Relaxed structures from a DFT study of the reaction N-H* + SiH3(NiPr2) → N-SiH3* + HNiPr2 (first ligand exchange) on α-cristobalite SiO2(101) with 4.9 NH2 per nm²

They can include metastable forms, forms that only their symmetry keeps from distorting, and reference structures, such as a clean host or a free molecule. Many lattices were held, and may come from another functional. Learned potentials proposed many of the starting structures, and made any amorphous part.

A slab (26 H, 8 N, 56 O and 33 Si atoms), relaxed in r2SCAN+rVV10 with the first 40 atoms held:
123
Lattice="12.8567 0 0 -2.0524 12.6918 0 0 0 27.5" pbc="T T F"
H 7.08 2.814 6
H 3.353 5.987 6
H -0.375 9.16 6
H 8.755 12.333 6
H 1.73 0.184 6.474
H 10.859 3.357 6.474
H 7.132 6.53 6.474
H 3.405 9.703 6.474
O 5.86 1.102 7.332
O 2.133 4.275 7.332
O 11.262 7.448 7.332
O 7.535 10.621 7.332
Si 6.589 2.542 7.355
Si 2.862 5.715 7.355
Si -0.866 8.888 7.355
Si 8.264 12.061 7.355
Si 2.254 0.295 7.843
O 9.267 0.518 7.773
Si 11.383 3.467 7.843
O 5.539 3.691 7.773
Si 7.656 6.64 7.843
O 1.812 6.864 7.773
Si 3.929 9.813 7.843
O 10.941 10.037 7.773
O 0 2.816 7.898
O 9.129 5.989 7.898
O 5.402 9.162 7.898
O 1.675 12.335 7.898
Si 5.232 0.017 8.345
O 2.383 1.84 8.29
Si 1.505 3.19 8.345
O 11.512 5.013 8.29
Si 10.634 6.363 8.345
O 7.785 8.186 8.29
Si 6.907 9.536 8.345
O 4.058 11.358 8.29
O 7.806 2.577 8.414
O 4.078 5.75 8.414
O 0.351 8.923 8.414
O 9.481 12.096 8.414
Si 5.374 4.892 8.85
Si 9.103 1.72 8.854
O 10.41 2.673 8.867
O 6.682 5.844 8.868
Si 1.65 8.066 8.851
O 2.955 9.02 8.867
Si 10.778 11.238 8.853
O -0.773 12.191 8.868
O 5.269 0.654 9.824
O 1.542 3.822 9.827
O 10.686 6.994 9.828
O 6.94 10.169 9.827
O 5.145 4.321 10.344
O 1.448 7.495 10.35
O 8.898 1.165 10.359
O 10.57 10.67 10.352
Si 4.666 0.414 11.296
O 0.17 2.16 11.329
Si 0.943 3.582 11.3
O 9.286 5.324 11.289
Si 10.065 6.744 11.289
O 5.559 8.51 11.324
Si 6.339 9.928 11.3
O 1.836 11.686 11.319
O 3.638 1.611 11.64
O -0.083 4.78 11.646
O 9.038 7.941 11.629
O 5.317 11.127 11.65
Si 5.726 4.482 11.844
Si 9.46 1.327 11.869
O 7.199 3.829 11.926
Si 2.012 7.666 11.857
Si -1.72 10.831 11.86
O 10.935 0.689 11.985
O 3.483 7.019 11.99
O -0.244 10.193 11.975
O 9.561 2.88 12.33
O 5.849 6.033 12.29
O 2.121 9.218 12.299
O -1.621 12.38 12.315
O 5.863 0.437 12.38
Si 12.458 1.079 12.394
O 2.137 3.608 12.389
Si 8.703 4.256 12.358
O 11.24 6.746 12.403
Si 5.009 7.417 12.386
O 7.541 9.942 12.382
Si 1.277 10.6 12.383
Si 3.442 2.735 12.799
Si -0.286 5.907 12.799
Si 8.844 9.066 12.787
Si 5.115 12.259 12.801
O 8.473 0.526 12.873
O 4.749 3.694 12.869
O 1.009 6.88 12.861
O 10.151 10.024 12.866
N 8.797 4.949 13.916
N 5.245 8.066 13.947
N 1.49 11.262 13.941
N -0.183 1.742 13.952
H 8.789 5.971 13.957
H -0.371 2.736 14.072
H 5.051 9.055 14.089
H 1.304 12.255 14.065
N 3.193 1.991 14.312
N -0.504 5.176 14.325
N 8.6 8.294 14.292
N 4.86 11.519 14.317
H 7.62 8.187 14.543
H 2.221 1.902 14.591
H 3.881 11.41 14.566
H 12.303 1.228 14.74
H 11.406 5.119 14.677
H 4.918 7.531 14.74
H 1.127 10.743 14.73
H 3.783 2.251 15.087
H 7.907 2.812 15.129
H 0.15 5.383 15.064
H 9.142 8.609 15.083
H 5.402 11.841 15.105
Si 8.462 4.159 15.405
H 9.688 3.989 16.237
H 7.496 4.945 16.219

A slab (26 H, 8 N, 56 O and 33 Si atoms), relaxed in r2SCAN+rVV10 with the first 40 atoms held:
123
Lattice="12.8567 0 0 -2.0524 12.6918 0 0 0 27.5" pbc="T T F"
H 7.08 2.814 6
H 3.353 5.987 6
H -0.375 9.16 6
H 8.755 12.333 6
H 1.73 0.184 6.474
H 10.859 3.357 6.474
H 7.132 6.53 6.474
H 3.405 9.703 6.474
O 5.86 1.102 7.332
O 2.133 4.275 7.332
O 11.262 7.448 7.332
O 7.535 10.621 7.332
Si 6.589 2.542 7.355
Si 2.862 5.715 7.355
Si -0.866 8.888 7.355
Si 8.264 12.061 7.355
Si 2.254 0.295 7.843
O 9.267 0.518 7.773
Si 11.383 3.467 7.843
O 5.539 3.691 7.773
Si 7.656 6.64 7.843
O 1.812 6.864 7.773
Si 3.929 9.813 7.843
O 10.941 10.037 7.773
O 0 2.816 7.898
O 9.129 5.989 7.898
O 5.402 9.162 7.898
O 1.675 12.335 7.898
Si 5.232 0.017 8.345
O 2.383 1.84 8.29
Si 1.505 3.19 8.345
O 11.512 5.013 8.29
Si 10.634 6.363 8.345
O 7.785 8.186 8.29
Si 6.907 9.536 8.345
O 4.058 11.358 8.29
O 7.806 2.577 8.414
O 4.078 5.75 8.414
O 0.351 8.923 8.414
O 9.481 12.096 8.414
Si 5.379 4.894 8.847
Si 1.65 8.067 8.849
Si 10.777 11.237 8.849
Si 9.102 1.719 8.852
O 10.409 2.672 8.868
O 6.682 5.849 8.867
O 2.955 9.02 8.868
O -0.772 12.189 8.867
O 5.259 0.646 9.833
O 1.539 3.812 9.838
O 10.673 6.993 9.826
O 6.951 10.17 9.825
O 8.88 1.154 10.349
O 5.186 4.316 10.342
O 1.448 7.497 10.347
O 10.556 10.65 10.337
Si 4.677 0.379 11.31
O 0.174 2.111 11.287
Si 0.923 3.543 11.306
O 9.296 5.325 11.322
Si 10.068 6.748 11.296
O 5.573 8.506 11.315
Si 6.354 9.923 11.298
O 1.854 11.649 11.316
O 9.041 7.943 11.644
O 5.327 11.119 11.646
O 3.65 1.558 11.713
O -0.103 4.735 11.677
Si 9.467 1.306 11.849
Si 5.747 4.49 11.849
Si -1.705 10.808 11.832
O 10.941 0.663 11.93
Si 2.025 7.644 11.85
O -0.235 10.146 11.91
O 7.216 3.836 11.997
O 3.5 7.002 11.959
O 9.584 2.855 12.31
O 5.869 6.041 12.291
O 2.135 9.192 12.32
O -1.56 12.364 12.251
O 5.871 0.407 12.399
Si 12.459 1.024 12.362
O 2.109 3.574 12.416
Si 8.742 4.239 12.389
O 11.267 6.77 12.38
Si 5.016 7.417 12.376
O 7.549 9.944 12.385
Si 1.269 10.559 12.363
Si 3.435 2.732 12.807
O 4.725 3.716 12.836
Si -0.287 5.902 12.797
O 1.031 6.843 12.845
Si 8.857 9.075 12.798
Si 5.134 12.24 12.805
O 8.487 0.513 12.868
O 10.169 10.027 12.857
N 8.978 4.903 13.947
N 5.217 8.076 13.936
N 1.411 11.229 13.933
N 12.526 1.559 13.972
H 8.796 5.898 14.068
H 5.023 9.068 14.063
H 0.986 12.144 14.055
H 12.03 2.409 14.21
N 3.155 2.027 14.346
N 8.612 8.333 14.312
N 4.88 11.504 14.321
H 0.582 1.56 14.41
N -0.554 5.278 14.358
H 11.316 5.075 14.523
H 7.639 8.24 14.585
H 3.912 11.43 14.615
H 8.603 4.392 14.736
H 4.861 7.551 14.724
H 1.124 10.634 14.7
H 3.961 1.583 14.772
H 2.734 2.645 15.03
H 1.938 5.228 15.116
H 9.188 8.615 15.091
H 5.495 11.718 15.091
Si 0.564 5.01 15.628
H 0.483 3.615 16.152
H 0.34 5.907 16.793

A slab (26 H, 8 N, 56 O and 33 Si atoms), relaxed in r2SCAN+rVV10 with the first 40 atoms held:
123
Lattice="12.8567 0 0 -2.0524 12.6918 0 0 0 27.5" pbc="T T F"
H 7.08 2.814 6
H 3.353 5.987 6
H -0.375 9.16 6
H 8.755 12.333 6
H 1.73 0.184 6.474
H 10.859 3.357 6.474
H 7.132 6.53 6.474
H 3.405 9.703 6.474
O 5.86 1.102 7.332
O 2.133 4.275 7.332
O 11.262 7.448 7.332
O 7.535 10.621 7.332
Si 6.589 2.542 7.355
Si 2.862 5.715 7.355
Si -0.866 8.888 7.355
Si 8.264 12.061 7.355
Si 2.254 0.294 7.843
O 9.266 0.518 7.774
Si 11.383 3.467 7.843
O 5.539 3.691 7.774
Si 7.656 6.64 7.843
O 1.812 6.864 7.774
Si 3.929 9.813 7.843
O 10.942 10.037 7.774
O 0 2.816 7.898
O 9.129 5.989 7.898
O 5.402 9.162 7.898
O 1.675 12.335 7.898
Si 5.232 0.017 8.345
O 2.383 1.84 8.29
Si 1.505 3.19 8.345
O 11.512 5.013 8.29
Si 10.634 6.363 8.345
O 7.785 8.186 8.29
Si 6.907 9.536 8.345
O 4.058 11.358 8.29
O 7.806 2.577 8.414
O 4.078 5.75 8.414
O 0.351 8.923 8.414
O 9.48 12.096 8.414
Si 9.103 1.719 8.852
O 10.409 2.672 8.868
Si 5.377 4.893 8.853
O 6.681 5.847 8.868
Si 1.65 8.066 8.851
O 2.955 9.019 8.869
Si 10.778 11.238 8.852
O -0.773 12.193 8.868
O 5.266 0.654 9.824
O 1.536 3.826 9.827
O 10.671 7 9.824
O 6.944 10.171 9.826
O 8.889 1.151 10.35
O 1.443 7.498 10.349
O 5.178 4.324 10.354
O 10.574 10.667 10.35
Si 4.664 0.424 11.299
O 0.151 2.176 11.329
Si 0.935 3.592 11.3
O 9.291 5.347 11.327
Si 10.061 6.77 11.294
O 5.559 8.522 11.329
Si 6.339 9.94 11.299
O 1.829 11.7 11.328
O 3.642 1.626 11.64
O 9.036 7.969 11.632
O 5.317 11.143 11.637
O -0.086 4.795 11.65
Si 9.463 1.317 11.853
Si 5.74 4.498 11.863
Si 2.015 7.674 11.852
Si -1.713 10.834 11.856
O 10.936 0.667 11.959
O 7.215 3.856 11.998
O 3.485 7.021 11.973
O -0.239 10.191 11.975
O 9.583 2.871 12.295
O 5.85 6.051 12.301
O 2.131 9.227 12.289
O -1.602 12.389 12.294
O 5.864 0.446 12.382
Si 12.454 1.071 12.375
O 2.131 3.616 12.386
Si 8.742 4.253 12.388
O 11.258 6.801 12.38
Si 5.002 7.43 12.388
O 7.536 9.964 12.386
Si 1.28 10.604 12.385
Si 3.44 2.749 12.799
Si -0.291 5.937 12.789
Si 8.841 9.091 12.794
Si 5.116 12.266 12.796
O 8.476 0.534 12.872
O 4.744 3.712 12.873
O 1.015 6.893 12.863
O 10.151 10.047 12.868
N -0.202 1.719 13.944
N 1.493 11.255 13.948
N 8.985 4.907 13.95
N 5.206 8.087 13.95
H 12.368 2.683 14.083
H 8.782 5.898 14.079
H 5.017 9.079 14.076
H 1.297 12.245 14.084
N 3.187 2.006 14.313
N -0.56 5.255 14.328
N 8.593 8.342 14.304
N 4.863 11.523 14.309
H 11.305 5.074 14.492
H 2.211 1.92 14.581
H 7.619 8.25 14.58
H 3.888 11.428 14.578
H 12.351 1.158 14.73
H 8.626 4.382 14.737
H 4.839 7.564 14.734
H 1.149 10.723 14.736
H 3.753 2.3 15.094
H 9.175 8.608 15.084
H 5.439 11.795 15.09
H 1.905 5.102 15.182
Si 0.51 5.182 15.67
H 0.203 3.972 16.481
H 0.401 6.351 16.586

A slab (26 H, 8 N, 56 O and 33 Si atoms), relaxed in r2SCAN+rVV10 with the first 40 atoms held:
123
Lattice="12.8567 0 0 -2.0524 12.6918 0 0 0 27.5" pbc="T T F"
H 7.08 2.814 6
H 3.353 5.987 6
H -0.375 9.16 6
H 8.755 12.333 6
H 1.73 0.184 6.474
H 10.859 3.357 6.474
H 7.132 6.53 6.474
H 3.405 9.703 6.474
O 5.86 1.102 7.332
O 2.133 4.275 7.332
O 11.262 7.448 7.332
O 7.535 10.621 7.332
Si 6.589 2.542 7.355
Si 2.862 5.715 7.355
Si -0.866 8.888 7.355
Si 8.264 12.061 7.355
Si 2.254 0.295 7.843
O 9.267 0.518 7.773
Si 11.383 3.467 7.843
O 5.539 3.691 7.773
Si 7.656 6.64 7.843
O 1.812 6.864 7.773
Si 3.929 9.813 7.843
O 10.941 10.037 7.773
O 0 2.816 7.898
O 9.129 5.989 7.898
O 5.402 9.162 7.898
O 1.675 12.335 7.898
Si 5.232 0.017 8.345
O 2.383 1.84 8.29
Si 1.505 3.19 8.345
O 11.512 5.013 8.29
Si 10.634 6.363 8.345
O 7.785 8.186 8.29
Si 6.907 9.536 8.345
O 4.058 11.358 8.29
O 7.806 2.577 8.414
O 4.078 5.75 8.414
O 0.351 8.923 8.414
O 9.481 12.096 8.414
Si 9.103 1.719 8.851
O 10.409 2.672 8.868
Si 5.377 4.892 8.853
O 6.682 5.847 8.867
Si 1.649 8.066 8.851
O 2.955 9.019 8.868
Si 10.778 11.238 8.852
O -0.773 12.192 8.868
O 5.267 0.654 9.825
O 1.535 3.826 9.826
O 10.669 6.999 9.825
O 6.943 10.173 9.824
O 8.887 1.152 10.349
O 1.442 7.497 10.349
O 5.18 4.325 10.355
O 10.574 10.668 10.351
Si 4.662 0.42 11.297
O 0.15 2.172 11.324
Si 0.933 3.589 11.299
O 9.291 5.343 11.329
Si 10.061 6.767 11.295
O 5.562 8.518 11.323
Si 6.337 9.939 11.295
O 1.828 11.695 11.323
O 3.639 1.622 11.639
O 9.034 7.965 11.634
O 5.312 11.139 11.634
O -0.089 4.79 11.652
Si 9.459 1.315 11.853
Si 5.738 4.497 11.866
Si 2.013 7.672 11.854
Si -1.717 10.834 11.858
O 10.932 0.665 11.958
O 7.214 3.857 12.004
O 3.484 7.023 11.975
O -0.243 10.192 11.981
O 9.579 2.867 12.298
O 5.847 6.051 12.306
O 2.125 9.225 12.292
O -1.607 12.389 12.298
O 5.859 0.441 12.383
Si 12.449 1.071 12.373
O 2.129 3.611 12.385
Si 8.741 4.252 12.392
O 11.258 6.798 12.381
Si 5.002 7.432 12.387
O 7.534 9.966 12.38
Si 1.277 10.603 12.386
Si 3.438 2.744 12.798
Si -0.292 5.933 12.79
Si 8.837 9.091 12.793
Si 5.111 12.261 12.794
O 8.471 0.529 12.87
O 4.741 3.708 12.872
O 1.017 6.886 12.864
O 10.146 10.046 12.87
N -0.212 1.727 13.94
N 5.211 8.097 13.945
N 1.492 11.26 13.945
N 8.99 4.908 13.952
H 12.367 2.697 14.064
H 8.792 5.899 14.081
H 5.025 9.091 14.065
H 1.311 12.254 14.075
N 3.187 1.994 14.31
N -0.558 5.252 14.33
N 8.578 8.342 14.302
N 4.858 11.511 14.304
H 11.307 5.077 14.5
H 2.208 1.902 14.567
H 7.6 8.24 14.559
H 3.882 11.418 14.571
H 12.32 1.181 14.727
H 8.633 4.386 14.742
H 4.839 7.581 14.732
H 1.137 10.738 14.734
H 3.733 2.315 15.095
H 9.139 8.626 15.091
H 5.433 11.78 15.087
H 1.904 4.923 15.152
Si 0.529 5.135 15.656
H 0.132 3.981 16.507
H 0.544 6.336 16.535
